Relaxed surfaces of BeTe (P63mc)

Miller indices refer to the conventional cell with roughly a = 4.0 Å, c = 6.5 Å. A slab's termination, or an adsorbate's site, needn't be the most stable one. Unless it was free, the lattice is the bulk crystal's, which may come from another functional.

A (11-20) slab with CO added as an adsorbate (10 Be, 1 C, 1 O and 10 Te atoms), relaxed in r2SCAN with the first 12 atoms held:
22
Lattice="6.5813 0 0 0 6.9052 0 0 0 22.2334" pbc="T T F"
Te 5.725 2.239 5.759
Te 2.434 4.666 5.759
Be 3.482 2.644 6.361
Be 0.192 4.261 6.361
Be 6.521 1.19 7.819
Be 3.23 5.715 7.819
Te 2.408 1.133 7.865
Te 5.699 5.772 7.865
Be 3.239 2.295 9.867
Te 5.703 2.297 9.867
Te 2.413 4.608 9.867
Be 6.53 4.61 9.867
Te 2.399 1.134 11.865
Be 6.513 1.19 11.897
Be 3.235 5.722 11.906
Te 5.705 5.768 11.855
Be 3.472 2.635 13.369
Be 0.065 4.458 13.682
Te 5.718 2.223 13.947
Te 2.483 4.675 13.987
C 6.109 5.193 15.166
O 5.822 5.599 16.179

A (11-20) slab (10 Be and 10 Te atoms), relaxed in r2SCAN with the first 12 atoms held:
20
Lattice="6.5813 0 0 0 6.9052 0 0 0 22.2334" pbc="T T F"
Te 5.725 2.239 5.759
Te 2.434 4.666 5.759
Be 3.482 2.644 6.361
Be 0.192 4.261 6.361
Be 6.521 1.19 7.819
Be 3.23 5.715 7.819
Te 2.408 1.133 7.865
Te 5.699 5.772 7.865
Be 3.239 2.295 9.867
Te 5.703 2.297 9.867
Te 2.413 4.608 9.867
Be 6.53 4.61 9.867
Te 2.408 1.132 11.867
Be 6.52 1.189 11.912
Be 3.231 5.715 11.914
Te 5.699 5.772 11.869
Be 3.481 2.645 13.369
Be 0.192 4.261 13.372
Te 5.723 2.241 13.968
Te 2.434 4.665 13.972
